Relaxed surfaces of CuAlTe2 (P-4m2)

Miller indices refer to the conventional cell with roughly a = 4.2 Å, c = 5.9 Å. A slab's termination, or an adsorbate's site, needn't be the most stable one. Unless it was free, the lattice is the bulk crystal's, which may come from another functional.

A (001) slab (6 Al, 6 Cu and 12 Te atoms), relaxed in r2SCAN+rVV10:
24
Lattice="5.9237 0 0 0 5.9237 0 0 0 32.2166" pbc="T T F"
Cu 0 0 8.33
Te 1.688 1.688 8.367
Te 4.236 4.236 8.367
Al 2.962 0 9.986
Al 0 2.962 9.986
Te 4.466 1.458 11.603
Te 1.458 4.466 11.603
Cu 2.962 2.962 13.012
Cu 0 0 13.098
Te 1.495 1.495 14.513
Te 4.429 4.429 14.513
Al 2.962 0 16.108
Al 0 2.962 16.108
Te 4.457 1.467 17.703
Te 1.467 4.457 17.703
Cu 2.962 2.962 19.119
Cu 0 0 19.204
Te 1.504 1.504 20.614
Te 4.419 4.419 20.614
Al 2.962 0 22.23
Al 0 2.962 22.23
Te 4.649 1.274 23.849
Te 1.274 4.649 23.849
Cu 2.962 2.962 23.886

A (100) slab (8 Al, 8 Cu and 16 Te atoms), relaxed in r2SCAN+rVV10:
32
Lattice="4.1887 0 0 0 11.971 0 0 0 31.0146" pbc="T T F"
Te 0 4.477 6.633
Al 2.094 4.271 8.188
Cu 0 5.67 9.012
Te 2.094 7.256 8.952
Te 2.094 1.682 9.08
Cu 0 0.514 9.76
Al 2.094 8.725 11.097
Te 0 10.375 11.112
Te 0 4.457 11.327
Al 2.094 2.847 11.414
Cu 0 11.725 13.295
Te 2.094 1.226 13.448
Cu 0 5.919 13.412
Te 2.094 7.352 13.353
Al 2.094 2.86 15.518
Te 0 4.446 15.501
Al 2.094 8.846 15.496
Te 0 10.431 15.513
Te 2.094 7.211 17.566
Cu 0 11.905 17.603
Te 2.094 1.367 17.662
Cu 0 5.739 17.72
Al 2.094 8.832 19.601
Te 0 10.443 19.688
Al 2.094 2.74 19.917
Te 0 4.389 19.903
Cu 0 6.5 21.255
Te 2.094 7.668 21.934
Cu 0 11.656 22.003
Te 2.094 1.271 22.062
Al 2.094 10.257 22.827
Te 0 10.462 24.382

A (112) slab (7 Al, 7 Cu and 14 Te atoms), relaxed in r2SCAN+rVV10:
28
Lattice="5.9237 0 0 0 8.4212 0 0 0 26.9638" pbc="T T F"
Te 1.495 4.417 6.649
Te 1.379 0.139 6.993
Cu 2.566 6.439 7.666
Al 2.373 2.39 7.852
Cu 0.392 4.142 8.939
Te 4.551 6.186 9.165
Al 0.01 8.398 9.196
Te 4.56 2.238 9.287
Cu 3.038 2.193 11.333
Te 1.522 4.244 11.288
Al 3.059 6.376 11.329
Te 1.543 0.113 11.363
Te 4.495 2.125 13.432
Cu 0.117 0.087 13.482
Al 0.04 4.298 13.482
Te 4.495 6.471 13.532
Te 1.543 0.062 15.601
Al 3.059 2.221 15.635
Cu 3.038 6.403 15.631
Te 1.522 4.352 15.675
Te 4.56 6.358 17.677
Al 0.01 0.198 17.768
Te 4.551 2.41 17.799
Cu 0.392 4.454 18.024
Al 2.373 6.206 19.111
Cu 2.566 2.158 19.298
Te 1.379 0.036 19.971
Te 1.495 4.179 20.315

A (001) slab (8 Al, 8 Cu and 16 Te atoms), relaxed in r2SCAN+rVV10 with the first 10 atoms held:
32
Lattice="5.9237 0 0 0 5.9237 0 0 0 38.2021" pbc="T T F"
Al 2.962 0 16.108
Al 0 2.962 16.108
Te 4.443 1.481 17.656
Te 1.481 4.443 17.656
Cu 0 0 19.101
Cu 2.962 2.962 19.101
Te 1.481 1.481 20.546
Te 4.443 4.443 20.546
Al 2.962 0 22.094
Al 0 2.962 22.094
Cu 0 0 8.33
Te 1.688 1.688 8.367
Te 4.236 4.236 8.367
Al 2.962 0 9.986
Al 0 2.962 9.986
Te 4.466 1.458 11.603
Te 1.458 4.466 11.603
Cu 2.962 2.962 13.012
Cu 0 0 13.098
Te 1.495 1.495 14.513
Te 4.429 4.429 14.513
Te 4.457 1.467 23.689
Te 1.467 4.457 23.689
Cu 2.962 2.962 25.104
Cu 0 0 25.19
Te 1.504 1.504 26.599
Te 4.419 4.419 26.599
Al 2.962 0 28.216
Al 0 2.962 28.216
Te 4.649 1.274 29.835
Te 1.274 4.649 29.835
Cu 2.962 2.962 29.872
